Relaxed structures from a DFT study of S on C's site in B4C (Cm)

They can include metastable forms and reference structures, such as a clean host or a free molecule. Learned potentials proposed many of the starting structures, and made any amorphous part.

A periodic cell (B96C23S), relaxed in HSE06:
120
Lattice="-4.8622 0 8.8409 -8.7521 -5.594 -0.0004 8.7521 -5.594 0.0004" pbc="T T T"
B -4.347 -8.404 0.016
B -0.001 -5.595 0.01
B -4.355 -2.783 0.008
B 0.919 -9.756 0.455
B -3.489 -6.957 0.529
B 0.863 -7.031 0.541
B 5.258 -6.943 0.535
B -3.485 -4.224 0.522
B 0.868 -4.161 0.53
B 5.275 -4.237 0.542
B 0.909 -1.459 0.467
B -0.51 -10.278 1.339
B -6.328 -6.518 1.286
B -6.319 -4.702 1.272
B -1.987 -1.899 1.342
B -1.967 -9.288 1.364
B -4.921 -7.494 1.42
B -1.987 -7.485 1.358
B 3.811 -7.475 1.438
B -0.573 -6.495 1.445
B 2.364 -6.505 1.363
B -0.57 -4.684 1.439
B 2.375 -4.7 1.354
B -4.92 -3.698 1.413
B -1.989 -3.694 1.353
B 3.819 -3.712 1.442
B -0.535 -0.937 1.35
B 1.041 -9.746 2.167
B 1.014 -1.467 2.201
B -3.431 -6.96 2.277
B 0.912 -7.043 2.3
B 5.328 -6.962 2.286
B -3.428 -4.214 2.27
B 0.935 -4.175 2.285
B 5.332 -4.212 2.288
B -8.565 -5.639 2.632
B -6.851 -5.605 2.707
B -2.555 -8.366 2.814
B 1.805 -5.604 2.795
B -2.559 -2.795 2.799
B -4.353 -8.388 2.906
B 0.012 -5.599 2.917
B -4.359 -2.797 2.899
C 0.974 -8.433 3.081
C -3.304 -5.583 3.103
C 5.449 -5.584 3.121
C 1.057 -2.789 3.099
B -0.381 -8.814 3.636
B -4.644 -5.588 3.59
B 4.095 -5.594 3.575
B -0.282 -2.747 3.63
C -5.997 -5.597 4.068
C 2.756 -5.595 4.083
S -9.332 -5.033 4.135
C -1.635 -2.81 4.094
C -1.695 -8.287 4.158
B -2.431 -11.138 4.439
C -5.09 -8.389 4.398
B 1.883 -8.407 4.398
B -2.448 -5.564 4.437
C -0.71 -5.578 4.412
C -5.109 -2.805 4.38
B 1.936 -2.797 4.422
B -5.956 -6.955 4.946
B 2.792 -6.969 4.925
B -5.96 -4.23 4.937
B 2.804 -4.234 4.943
B -1.57 -6.961 4.951
B -1.568 -4.155 4.959
B -1.558 -1.508 5.032
B -1.941 -9.46 5.125
B -4.448 -1.908 5.736
B -4.467 -9.288 5.781
B -4.44 -7.482 5.764
B 1.358 -7.474 5.848
B -0.063 -6.48 5.774
B -0.063 -4.688 5.774
B -4.447 -3.698 5.753
B -2.986 -0.966 5.849
B -3.076 -10.307 5.943
B -7.381 -7.501 5.881
B -8.851 -6.629 5.854
B -3.013 -6.474 5.87
B -8.788 -4.658 5.876
B -3.014 -4.668 5.869
B -7.379 -3.678 5.896
B 1.365 -3.705 5.858
B -5.869 -6.964 6.698
B -1.492 -6.997 6.704
B 2.883 -6.969 6.671
B -5.865 -4.216 6.691
B -1.494 -4.169 6.709
B 2.87 -4.216 6.692
B -1.532 -9.753 6.752
B -1.541 -1.453 6.756
B -4.996 -8.383 7.209
B -9.351 -5.631 7.207
B -0.617 -5.583 7.226
B -4.991 -2.795 7.194
B -6.779 -8.394 7.339
B -11.166 -5.614 7.338
B -2.417 -5.587 7.344
B -6.774 -2.781 7.331
C -5.73 -5.588 7.522
C 3.025 -5.599 7.488
C -1.352 -8.368 7.551
C -1.343 -2.827 7.564
B -2.693 -8.341 8.02
B -7.073 -5.596 8
B 1.683 -5.596 7.977
B -2.69 -2.83 8.003
C -4.042 -8.373 8.482
C -8.414 -5.59 8.507
C 0.35 -5.587 8.508
C -4.041 -2.821 8.472
C -7.49 -8.389 8.835
C -11.861 -5.614 8.78
C -3.137 -5.592 8.834
C -7.497 -2.787 8.823
B -4.833 -0.011 8.781

A periodic cell (B96C23S, charge -1, net moment 1 μB), relaxed in HSE06:
120
Lattice="-4.8622 0 8.8409 -8.7521 -5.594 -0.0004 8.7521 -5.594 0.0004" pbc="T T T"
B -4.346 -8.406 0.017
B 0 -5.59 0.017
B -4.356 -2.79 0.002
B 0.931 -9.756 0.452
B -3.481 -6.959 0.527
B 0.873 -7.025 0.538
B 5.262 -6.951 0.534
B -3.484 -4.228 0.521
B 0.875 -4.154 0.538
B 5.281 -4.238 0.548
B 0.908 -1.457 0.48
B -0.502 -10.27 1.332
B -6.324 -6.52 1.294
B -6.31 -4.709 1.275
B -1.982 -1.904 1.345
B -1.957 -9.289 1.364
B -4.912 -7.494 1.424
B -1.977 -7.488 1.355
B 3.813 -7.477 1.434
B -0.564 -6.491 1.449
B 2.373 -6.492 1.358
B -0.563 -4.679 1.446
B 2.382 -4.687 1.361
B -4.919 -3.7 1.412
B -1.987 -3.699 1.353
B -0.535 -0.926 1.356
B 3.829 -3.708 1.451
B 1.058 -9.734 2.163
B 1.008 -1.455 2.221
B -3.405 -9.811 2.293
B -3.418 -6.964 2.277
B 0.933 -7.025 2.292
B 5.327 -6.969 2.281
B -3.426 -4.217 2.269
B 0.932 -4.156 2.301
B -8.567 -5.612 2.636
B -6.846 -5.601 2.709
B -2.535 -8.367 2.816
B 1.82 -5.592 2.799
B -2.555 -2.803 2.799
B -4.337 -8.39 2.91
B 0.023 -5.591 2.921
B -4.356 -2.799 2.898
C 1 -8.405 3.061
C -3.3 -5.586 3.106
C 5.448 -5.598 3.106
C 1.027 -2.775 3.129
B -4.64 -5.594 3.59
B 4.117 -5.61 3.622
B -0.344 -8.775 3.651
B -0.298 -2.639 3.732
C -5.99 -5.6 4.072
C 2.762 -5.601 4.096
S -9.276 -4.93 4.115
C -1.664 -2.83 4.105
C -1.682 -8.281 4.166
C -5.087 -8.396 4.398
B 1.886 -8.409 4.399
B -2.45 -5.567 4.449
C -0.712 -5.584 4.413
C -5.107 -2.808 4.385
B 1.937 -2.797 4.43
B -2.473 -0.023 4.459
B -5.951 -6.961 4.949
B 2.793 -6.978 4.936
B -5.952 -4.232 4.939
B -1.578 -6.963 4.962
B -1.571 -4.16 4.963
B 2.801 -4.239 4.951
B -1.576 -1.477 4.997
B -1.958 -9.514 5.079
B -4.458 -9.299 5.776
B -4.434 -7.49 5.762
B -8.832 -6.612 5.848
B -0.064 -6.487 5.776
B -0.06 -4.694 5.773
B -4.442 -3.703 5.763
B -4.448 -1.92 5.759
B -3.088 -10.349 5.909
B -7.378 -7.505 5.897
B 1.358 -7.487 5.853
B -3.013 -6.476 5.883
B -8.731 -4.735 5.878
B -3.009 -4.672 5.883
B -7.367 -3.703 5.906
B 1.371 -3.708 5.869
B -3.02 -0.975 5.887
B -1.494 -9.771 6.709
B -5.859 -6.969 6.699
B -1.488 -7.003 6.71
B 2.881 -6.979 6.679
B -5.856 -4.223 6.696
B -1.488 -4.176 6.713
B 2.879 -4.221 6.697
B -1.519 -1.47 6.731
B -4.983 -8.388 7.209
B -9.381 -5.645 7.223
B -0.61 -5.588 7.227
B -4.991 -2.805 7.206
B -6.767 -8.397 7.343
B -11.162 -5.641 7.337
B -6.771 -2.793 7.335
B -2.408 -5.587 7.352
C -1.336 -8.388 7.531
C -5.727 -5.594 7.528
C 3.032 -5.605 7.492
C -1.34 -2.836 7.565
B -2.678 -8.365 7.994
B -7.082 -5.596 7.977
B 1.691 -5.597 7.985
B -2.691 -2.804 7.988
C -4.021 -8.37 8.478
C -8.416 -5.594 8.506
C 0.357 -5.59 8.51
C -4.037 -2.816 8.481
C -7.488 -8.391 8.833
C -11.851 -5.623 8.782
C -3.135 -5.586 8.837
C -7.495 -2.795 8.823
B -4.821 -0.01 8.783

A periodic cell (B96C23S, charge -2), relaxed in HSE06:
120
Lattice="-4.8622 0 8.8409 -8.7521 -5.594 -0.0004 8.7521 -5.594 0.0004" pbc="T T T"
B -4.349 -8.402 0.009
B -0.001 -5.585 0.024
C 1.731 -5.576 0.001
B 0.932 -9.744 0.45
B -3.482 -6.954 0.515
B 0.887 -7.01 0.539
B 5.261 -6.966 0.519
B -3.487 -4.239 0.511
B 5.275 -4.232 0.535
B 0.898 -1.444 0.5
B 0.878 -4.144 0.554
B -0.507 -10.248 1.337
B -1.965 -9.275 1.347
B -1.977 -7.479 1.344
B -6.333 -6.51 1.302
B -6.313 -4.706 1.267
B -1.986 -1.912 1.345
B -4.915 -7.486 1.418
B 3.808 -7.484 1.411
B -0.555 -6.485 1.449
B 2.386 -6.47 1.359
B 2.384 -4.665 1.379
B -4.923 -3.703 1.398
B -1.989 -3.707 1.353
B 3.828 -3.695 1.445
B -0.546 -0.908 1.377
B -0.561 -4.675 1.45
B 1.064 -9.707 2.159
B 0.992 -1.433 2.248
B -3.421 -6.964 2.268
B 0.959 -6.996 2.29
B 5.316 -6.977 2.256
B -3.434 -4.218 2.263
B 5.347 -4.218 2.271
B 0.917 -4.127 2.329
B -8.584 -5.569 2.658
B -6.851 -5.582 2.709
B -2.533 -8.365 2.794
B 1.848 -5.57 2.816
B -2.558 -2.81 2.794
B -4.336 -8.394 2.9
B 0.032 -5.58 2.925
B -4.36 -2.797 2.887
C 5.414 -5.602 3.021
C 1.043 -8.367 3.053
C -3.305 -5.588 3.103
C 0.975 -2.742 3.17
B -4.643 -5.598 3.589
B -0.285 -8.702 3.675
B 4.209 -5.643 3.776
B -0.328 -2.457 3.876
C -1.678 -8.298 4.132
C -5.991 -5.597 4.077
C 2.788 -5.61 4.12
C -1.697 -2.85 4.108
S -9.135 -4.831 4.181
C -5.091 -8.396 4.397
B 1.909 -8.409 4.409
B -2.449 -5.576 4.445
C -0.71 -5.595 4.412
C -5.103 -2.812 4.394
B 1.932 -2.797 4.433
B 6.086 -5.685 4.472
B -1.923 -9.658 4.936
B -5.956 -6.964 4.952
B -1.593 -6.988 4.95
B 2.785 -6.978 4.955
B -5.93 -4.232 4.953
B -1.572 -4.169 4.955
B 2.802 -4.246 4.958
B -1.629 -1.464 4.954
B -4.455 -9.286 5.779
B -4.441 -7.488 5.761
B -8.836 -6.651 5.828
B -0.072 -6.506 5.774
B -0.06 -4.709 5.771
B -4.425 -3.705 5.778
B -4.461 -1.934 5.784
B -3.097 -10.347 5.88
B -7.381 -7.53 5.912
B 1.357 -7.507 5.865
B -3.018 -6.484 5.878
B -8.628 -4.811 5.929
B -3.001 -4.682 5.881
B -7.326 -3.728 5.949
B 1.378 -3.722 5.875
B -3.083 -0.973 5.885
B -10.22 -4.204 6.639
B -5.862 -6.968 6.703
B -1.497 -7.021 6.699
B 2.877 -6.986 6.695
B -5.821 -4.223 6.713
B -1.487 -4.19 6.708
B 2.887 -4.223 6.701
B -1.517 -1.488 6.703
B -4.982 -8.383 7.213
B -9.42 -5.661 7.219
B -0.616 -5.604 7.222
B -4.981 -2.806 7.223
B -6.763 -8.403 7.346
B -11.191 -5.658 7.309
B -2.411 -5.595 7.349
B -6.755 -2.8 7.349
C -1.329 -8.421 7.494
C -5.729 -5.594 7.536
C 3.031 -5.606 7.504
C -1.344 -2.849 7.557
B -7.116 -5.575 7.892
B -2.67 -8.383 7.955
B 1.688 -5.597 7.986
B -2.688 -2.8 7.996
C -4.005 -8.357 8.474
C -8.43 -5.602 8.488
C 0.352 -5.594 8.503
C -4.031 -2.803 8.501
C -7.488 -8.381 8.825
B -13.579 -5.595 8.796
C -11.859 -5.619 8.778
B -9.223 -2.806 8.822
C -7.491 -2.809 8.822

A periodic cell (B96C23S, charge +2), relaxed in DD-RSH-CAM:
120
Lattice="-4.8622 0 8.8409 -8.7521 -5.594 -0.0004 8.7521 -5.594 0.0004" pbc="T T T"
B -4.363 -8.398 0.004
B 0.002 -5.598 0
B -4.361 -2.794 0.003
B 0.896 -9.743 0.481
B -3.497 -6.961 0.528
B 0.865 -7.031 0.528
B 5.255 -6.95 0.524
B -3.497 -4.231 0.528
B 0.866 -4.163 0.526
B 5.254 -4.241 0.524
B 0.896 -1.448 0.48
B -1.993 -9.29 1.337
B -1.994 -7.492 1.342
B -6.343 -6.502 1.303
B 2.378 -6.498 1.346
B -6.342 -4.694 1.301
B 2.379 -4.698 1.342
B -1.995 -3.704 1.345
B -1.991 -1.907 1.335
B -0.554 -10.261 1.363
B -4.933 -7.486 1.423
B 3.809 -7.481 1.432
B -0.575 -6.501 1.438
B -0.574 -4.687 1.434
B -4.935 -3.701 1.424
B 3.807 -3.706 1.436
B -0.556 -0.928 1.364
B 0.992 -9.741 2.216
B 0.992 -1.452 2.214
B -3.43 -6.965 2.274
B 0.941 -7.018 2.275
B 5.326 -6.976 2.272
B -3.432 -4.226 2.273
B 0.943 -4.172 2.273
B 5.324 -4.215 2.271
B -8.615 -5.597 2.671
B -6.874 -5.596 2.739
B -2.559 -8.384 2.786
B 1.813 -5.595 2.795
B -2.56 -2.807 2.787
B -4.354 -8.387 2.906
B 0.02 -5.594 2.914
B -4.355 -2.803 2.905
C 1.074 -8.409 3.09
C -3.299 -5.595 3.099
C 5.431 -5.596 3.086
C 1.074 -2.782 3.09
B 4.066 -5.597 3.524
B -0.273 -8.331 3.554
B -4.642 -5.595 3.582
B -0.274 -2.861 3.552
C -1.616 -8.362 4.082
C -5.994 -5.595 4.072
C 2.753 -5.595 4.085
C -1.617 -2.828 4.082
S -9.382 -5.596 4.345
C -5.086 -8.391 4.39
B 1.94 -8.393 4.417
B -2.441 -5.597 4.423
C -0.706 -5.596 4.4
B 6.163 -5.596 4.449
C -5.085 -2.801 4.39
B 1.939 -2.801 4.418
B -5.94 -6.955 4.94
B 2.81 -6.956 4.939
B -5.939 -4.237 4.94
B 2.81 -4.236 4.94
B -1.669 -9.621 5.008
B -1.562 -7.008 4.954
B -1.563 -4.184 4.952
B -1.664 -1.567 5.005
B -4.451 -9.283 5.764
B -4.431 -7.49 5.757
B -0.053 -6.494 5.771
B -0.052 -4.701 5.767
B -4.433 -3.706 5.761
B -4.449 -1.914 5.762
B -3.04 -10.274 5.885
B -7.352 -7.51 5.875
B 1.373 -7.474 5.853
B -8.775 -6.584 5.908
B -3.009 -6.5 5.862
B -3.008 -4.688 5.858
B -8.774 -4.611 5.907
B -7.353 -3.677 5.877
B 1.372 -3.714 5.856
B -3.04 -0.915 5.886
B -1.51 -9.748 6.735
B -5.855 -6.965 6.697
B -1.486 -7.012 6.7
B 2.888 -6.969 6.689
B -5.857 -4.225 6.697
B -1.485 -4.176 6.698
B 2.887 -4.222 6.689
B -1.511 -1.442 6.732
B -4.987 -8.387 7.208
B -0.608 -5.594 7.221
B -4.987 -2.803 7.209
B -6.772 -8.4 7.338
B -11.164 -5.595 7.341
B -9.369 -5.595 7.256
B -2.409 -5.594 7.337
B -6.773 -2.79 7.337
C -1.351 -8.382 7.533
C -5.727 -5.596 7.522
C 3.028 -5.596 7.496
C -1.351 -2.809 7.532
B -2.695 -8.336 8.015
B -7.061 -5.595 8.027
B 1.682 -5.595 7.979
B -2.696 -2.854 8.012
C -4.041 -8.377 8.489
C -8.412 -5.594 8.517
C 0.345 -5.595 8.503
C -4.041 -2.813 8.489
C -7.503 -8.396 8.817
C -11.875 -5.595 8.795
C -3.137 -5.597 8.822
B 3.905 -5.596 8.797
C -7.502 -2.795 8.818

A periodic cell (B96C23S, charge +1, net moment 1 μB), relaxed in DD-RSH-CAM:
120
Lattice="-4.8622 0 8.8409 -8.7521 -5.594 -0.0004 8.7521 -5.594 0.0004" pbc="T T T"
B -4.361 -8.399 0.011
B -0.004 -5.592 0
B -4.36 -2.785 0.009
B 0.902 -9.739 0.475
B -3.497 -6.955 0.529
B 0.865 -7.026 0.526
B 5.257 -6.944 0.531
B -3.496 -4.227 0.527
B 0.864 -4.157 0.526
B 5.257 -4.238 0.531
B 0.9 -1.443 0.476
B -1.988 -9.287 1.342
B -1.994 -7.489 1.345
B -6.343 -6.503 1.296
B 2.374 -6.493 1.348
B -6.34 -4.686 1.293
B 2.375 -4.693 1.345
B -1.995 -3.698 1.348
B -1.988 -1.899 1.339
B -0.543 -10.254 1.362
B -4.931 -7.485 1.423
B 3.81 -7.471 1.436
B -0.576 -6.496 1.437
B -0.575 -4.683 1.434
B -4.933 -3.694 1.423
B 3.81 -3.707 1.441
B -0.545 -0.924 1.365
B 0.999 -9.735 2.201
B 0.997 -1.448 2.202
B -3.432 -6.962 2.275
B 0.936 -7.014 2.276
B 5.329 -6.964 2.281
B -3.433 -4.219 2.273
B 0.936 -4.167 2.276
B 5.329 -4.218 2.281
B -8.603 -5.59 2.668
B -6.87 -5.592 2.725
B -2.558 -8.38 2.792
B 1.813 -5.59 2.795
B -2.56 -2.801 2.792
B -4.354 -8.386 2.908
B 0.017 -5.59 2.912
B -4.357 -2.794 2.906
C 1.063 -8.405 3.087
C -3.306 -5.591 3.1
C 5.455 -5.591 3.111
C 1.06 -2.778 3.089
B -0.281 -8.383 3.579
B -4.649 -5.59 3.587
B 4.096 -5.592 3.558
B -0.282 -2.793 3.588
C -1.629 -8.359 4.093
C -6.002 -5.59 4.071
C 2.762 -5.59 4.079
C -1.633 -2.821 4.094
S -9.298 -5.592 4.319
C -5.092 -8.384 4.391
B 1.933 -8.385 4.416
B -2.444 -5.593 4.424
C -0.708 -5.591 4.402
C -5.092 -2.797 4.391
B 1.933 -2.798 4.416
B 6.258 -5.591 4.457
B -5.958 -6.951 4.943
B 2.808 -6.949 4.939
B -5.956 -4.231 4.942
B 2.808 -4.233 4.938
B -1.562 -7.003 4.952
B -1.565 -4.179 4.952
B -1.717 -9.58 5.068
B -1.723 -1.603 5.069
B -4.456 -9.281 5.766
B -4.443 -7.485 5.756
B -0.058 -6.488 5.772
B -0.058 -4.697 5.769
B -4.444 -3.702 5.759
B -4.454 -1.904 5.764
B -3.037 -10.246 5.898
B -7.376 -7.519 5.877
B 1.37 -7.463 5.852
B -8.83 -6.641 5.875
B -3.013 -6.497 5.861
B -3.013 -4.684 5.858
B -8.827 -4.547 5.873
B -7.377 -3.661 5.88
B 1.369 -3.716 5.854
B -3.039 -0.932 5.898
B -5.87 -6.962 6.696
B -1.489 -7.01 6.702
B 2.883 -6.961 6.687
B -5.87 -4.218 6.695
B -1.49 -4.171 6.702
B 2.882 -4.22 6.687
B -1.53 -9.745 6.751
B -1.532 -1.436 6.753
B -4.995 -8.383 7.206
B -9.351 -5.592 7.224
B -0.614 -5.589 7.223
B -4.995 -2.797 7.206
B -6.778 -8.4 7.337
B -11.181 -5.59 7.343
B -2.414 -5.59 7.336
B -6.778 -2.781 7.337
C -1.348 -8.37 7.547
C -5.736 -5.59 7.519
C 3.027 -5.59 7.498
C -1.351 -2.812 7.548
B -2.696 -8.35 8.008
B -7.074 -5.592 8.013
B 1.682 -5.592 7.981
B -2.698 -2.829 8.012
C -4.043 -8.371 8.482
C -8.416 -5.591 8.515
C 0.345 -5.59 8.503
C -4.046 -2.809 8.483
C -7.503 -8.393 8.821
C -11.874 -5.589 8.788
C -3.139 -5.592 8.822
B 3.906 -5.592 8.798
C -7.502 -2.789 8.822

A periodic cell (B96C23S), relaxed in DD-RSH-CAM:
120
Lattice="-4.8622 0 8.8409 -8.7521 -5.594 -0.0004 8.7521 -5.594 0.0004" pbc="T T T"
B -4.347 -8.403 0.014
B -0.001 -5.595 0.008
B -4.355 -2.783 0.006
B 0.919 -9.755 0.455
B -3.49 -6.955 0.529
B 0.862 -7.033 0.541
B 5.258 -6.941 0.534
B -3.485 -4.225 0.521
B 0.867 -4.16 0.53
B 5.275 -4.238 0.542
B 0.909 -1.461 0.467
B -0.511 -10.277 1.34
B -6.328 -6.519 1.285
B -6.319 -4.702 1.271
B -1.987 -1.899 1.341
B -1.966 -9.289 1.364
B -4.922 -7.494 1.419
B -1.987 -7.485 1.357
B 3.81 -7.474 1.437
B -0.574 -6.496 1.445
B 2.363 -6.506 1.363
B -0.571 -4.684 1.439
B 2.375 -4.7 1.353
B -4.921 -3.699 1.413
B -1.989 -3.695 1.352
B 3.818 -3.713 1.442
B -0.536 -0.939 1.351
B 1.04 -9.745 2.168
B 1.014 -1.469 2.202
B -3.43 -6.959 2.277
B 0.912 -7.044 2.301
B 5.328 -6.96 2.287
B -3.427 -4.215 2.271
B 0.935 -4.173 2.285
B 5.333 -4.213 2.289
B -8.566 -5.64 2.634
B -6.851 -5.605 2.709
B -2.556 -8.365 2.815
B 1.805 -5.604 2.796
B -2.558 -2.795 2.801
B -4.354 -8.388 2.908
B 0.011 -5.6 2.919
B -4.36 -2.797 2.901
C 0.974 -8.433 3.081
C -3.303 -5.583 3.103
C 5.45 -5.584 3.121
C 1.058 -2.789 3.1
B -0.381 -8.816 3.636
B -4.643 -5.588 3.59
B 4.095 -5.594 3.575
B -0.281 -2.746 3.629
C -5.997 -5.597 4.068
C 2.755 -5.595 4.082
S -9.333 -5.032 4.135
C -1.635 -2.81 4.093
C -1.694 -8.286 4.156
B -2.431 -11.137 4.438
C -5.09 -8.389 4.397
B 1.883 -8.407 4.397
B -2.448 -5.564 4.436
C -0.71 -5.578 4.41
C -5.11 -2.805 4.379
B 1.936 -2.797 4.42
B -5.956 -6.953 4.945
B 2.792 -6.967 4.925
B -5.96 -4.232 4.936
B 2.803 -4.236 4.943
B -1.569 -6.961 4.95
B -1.569 -4.154 4.958
B -1.558 -1.51 5.03
B -1.944 -9.456 5.125
B -4.448 -1.908 5.735
B -4.467 -9.288 5.78
B -4.44 -7.482 5.763
B 1.358 -7.473 5.848
B -0.062 -6.48 5.774
B -0.063 -4.688 5.774
B -4.446 -3.698 5.753
B -2.986 -0.967 5.849
B -3.077 -10.307 5.944
B -7.381 -7.5 5.881
B -8.85 -6.63 5.852
B -3.013 -6.475 5.87
B -8.787 -4.658 5.876
B -3.014 -4.667 5.868
B -7.379 -3.679 5.897
B 1.365 -3.706 5.858
B -5.868 -6.963 6.699
B -1.491 -6.998 6.705
B 2.884 -6.967 6.671
B -5.864 -4.218 6.692
B -1.493 -4.168 6.709
B 2.871 -4.217 6.692
B -1.531 -9.752 6.752
B -1.54 -1.455 6.756
B -4.995 -8.383 7.211
B -9.352 -5.631 7.208
B -0.616 -5.584 7.227
B -4.99 -2.795 7.196
B -6.779 -8.394 7.342
B -11.166 -5.614 7.34
B -2.417 -5.587 7.346
B -6.775 -2.781 7.333
C -5.729 -5.588 7.522
C 3.027 -5.599 7.489
C -1.351 -8.367 7.551
C -1.342 -2.828 7.564
B -2.692 -8.341 8.02
B -7.073 -5.596 8
B 1.684 -5.596 7.978
B -2.689 -2.831 8.004
C -4.042 -8.373 8.482
C -8.414 -5.59 8.506
C 0.35 -5.587 8.507
C -4.041 -2.821 8.471
C -7.49 -8.389 8.833
C -11.861 -5.614 8.779
C -3.138 -5.592 8.833
C -7.497 -2.787 8.822
B -4.833 -0.012 8.78

A periodic cell (B96C23S, charge -1, net moment 1 μB), relaxed in DD-RSH-CAM:
120
Lattice="-4.8622 0 8.8409 -8.7521 -5.594 -0.0004 8.7521 -5.594 0.0004" pbc="T T T"
B -4.346 -8.406 0.016
B 0.001 -5.591 0.015
B -4.356 -2.79 0.001
B 0.93 -9.755 0.454
B -3.481 -6.958 0.526
B 0.873 -7.026 0.537
B 5.262 -6.949 0.534
B -3.485 -4.229 0.521
B 0.874 -4.152 0.538
B 5.281 -4.239 0.547
B 0.907 -1.458 0.48
B -0.503 -10.27 1.334
B -6.324 -6.52 1.294
B -6.311 -4.708 1.275
B -1.983 -1.904 1.345
B -1.957 -9.289 1.365
B -4.913 -7.493 1.423
B -1.977 -7.488 1.355
B 3.812 -7.476 1.433
B -0.565 -6.492 1.448
B 2.373 -6.493 1.358
B -0.564 -4.679 1.445
B 2.382 -4.686 1.361
B -4.92 -3.7 1.412
B -1.987 -3.7 1.353
B -0.536 -0.927 1.356
B 3.828 -3.708 1.45
B 1.057 -9.734 2.166
B 1.009 -1.457 2.222
B -3.405 -9.812 2.294
B -3.418 -6.962 2.278
B 0.933 -7.026 2.293
B 5.328 -6.968 2.282
B -3.426 -4.218 2.269
B 0.932 -4.156 2.301
B -8.568 -5.615 2.638
B -6.846 -5.602 2.711
B -2.535 -8.366 2.818
B 1.819 -5.592 2.801
B -2.555 -2.803 2.801
B -4.339 -8.39 2.911
B 0.021 -5.591 2.923
B -4.357 -2.799 2.899
C 1 -8.405 3.061
C -3.298 -5.586 3.106
C 5.449 -5.598 3.106
C 1.029 -2.776 3.129
B -4.639 -5.594 3.59
B 4.117 -5.61 3.622
B -0.343 -8.777 3.651
B -0.297 -2.64 3.73
C -5.989 -5.599 4.072
C 2.762 -5.601 4.095
S -9.277 -4.93 4.117
C -1.663 -2.831 4.104
C -1.681 -8.281 4.166
C -5.086 -8.396 4.397
B 1.887 -8.409 4.397
B -2.449 -5.567 4.447
C -0.711 -5.584 4.412
C -5.106 -2.807 4.384
B 1.938 -2.797 4.428
B -2.471 -0.021 4.457
B -5.95 -6.959 4.948
B 2.793 -6.976 4.935
B -5.952 -4.233 4.939
B -1.578 -6.965 4.961
B -1.571 -4.159 4.962
B 2.802 -4.241 4.951
B -1.576 -1.479 4.996
B -1.96 -9.51 5.079
B -4.458 -9.298 5.776
B -4.433 -7.489 5.762
B -8.831 -6.613 5.846
B -0.063 -6.487 5.776
B -0.06 -4.694 5.773
B -4.441 -3.703 5.763
B -4.448 -1.919 5.759
B -3.088 -10.349 5.91
B -7.378 -7.504 5.897
B 1.358 -7.486 5.853
B -3.013 -6.476 5.883
B -8.731 -4.734 5.877
B -3.01 -4.671 5.882
B -7.368 -3.703 5.905
B 1.371 -3.708 5.869
B -3.02 -0.976 5.887
B -1.495 -9.77 6.71
B -5.858 -6.967 6.7
B -1.488 -7.004 6.71
B 2.882 -6.978 6.68
B -5.855 -4.224 6.696
B -1.487 -4.174 6.713
B 2.88 -4.222 6.698
B -1.519 -1.472 6.73
B -4.983 -8.388 7.211
B -9.382 -5.645 7.224
B -0.61 -5.588 7.229
B -4.991 -2.804 7.207
B -6.768 -8.397 7.345
B -11.163 -5.642 7.339
B -6.772 -2.793 7.337
B -2.409 -5.587 7.354
C -1.335 -8.388 7.531
C -5.726 -5.594 7.528
C 3.033 -5.605 7.493
C -1.339 -2.836 7.564
B -2.677 -8.365 7.995
B -7.082 -5.595 7.976
B 1.692 -5.597 7.985
B -2.691 -2.804 7.988
C -4.022 -8.371 8.478
C -8.416 -5.593 8.505
C 0.357 -5.589 8.509
C -4.037 -2.816 8.481
C -7.487 -8.39 8.832
C -11.851 -5.623 8.781
C -3.134 -5.586 8.836
C -7.495 -2.795 8.822
B -4.821 -0.01 8.782
